Relaxed crystal structures

CdInAsS (R3m), relaxed in r2SCANh:
{"group": "R3m", "cell": {"a": 4.24, "c": 20.701}, "sites": [["Cd", "3a", 0, 0, 0], ["In", "3a", 0, 0, 0.4983], ["As", "3a", 0, 0, 0.8734], ["S", "3a", 0, 0, 0.3759]]}

LaZnAsO (P4/nmm), relaxed in r2SCANh:
{"group": "P4/nmm", "origin": 2, "cell": {"a": 4.087, "c": 9.121}, "sites": [["La", "2c", 0.25, 0.25, 0.3668], ["Zn", "2a", 0.75, 0.25, 0], ["As", "2c", 0.25, 0.25, 0.8316], ["O", "2b", 0.75, 0.25, 0.5]]}

CdGa4As4S (R3m), relaxed in r2SCANh:
{"group": "R3m", "cell": {"a": 4.012, "c": 49.65}, "sites": [["Cd", "3a", 0, 0, 0], ["Ga", "3a", 0, 0, 0.1996], ["Ga", "3a", 0, 0, 0.4016], ["Ga", "3a", 0, 0, 0.5984], ["Ga", "3a", 0, 0, 0.8006], ["As", "3a", 0, 0, 0.0521], ["As", "3a", 0, 0, 0.2492], ["As", "3a", 0, 0, 0.4512], ["As", "3a", 0, 0, 0.8502], ["S", "3a", 0, 0, 0.6447]]}

CdGa4As4S (Cm), relaxed in r2SCANh:
{"group": "Cm", "cell": {"a": 13.338, "b": 4.006, "c": 9.877, "beta": 119.04}, "sites": [["Cd", "2a", 0, 0, 0], ["Ga", "2a", 0.8013, 0, 0.1966], ["Ga", "2a", 0.6046, 0, 0.4049], ["Ga", "2a", 0.4018, 0, 0.591], ["Ga", "2a", 0.1953, 0, 0.7938], ["S", "2a", 0.6163, 0, 0.1743], ["As", "2a", 0.4013, 0, 0.3413], ["As", "2a", 0.2039, 0, 0.5489], ["As", "2a", -0.0028, 0, 0.7352], ["As", "2a", 0.7884, 0, 0.9442]]}

CdInAsS (Pca21), relaxed in r2SCANh:
{"group": "Pca2_1", "cell": {"a": 7.324, "b": 8.428, "c": 6.935}, "sites": [["In", "4a", 0.0786, 0.1222, 0], ["Cd", "4a", 0.0891, 0.6253, 0.0227], ["As", "4a", 0.0853, 0.1326, 0.3764], ["S", "4a", 0.0802, 0.6225, 0.3951]]}
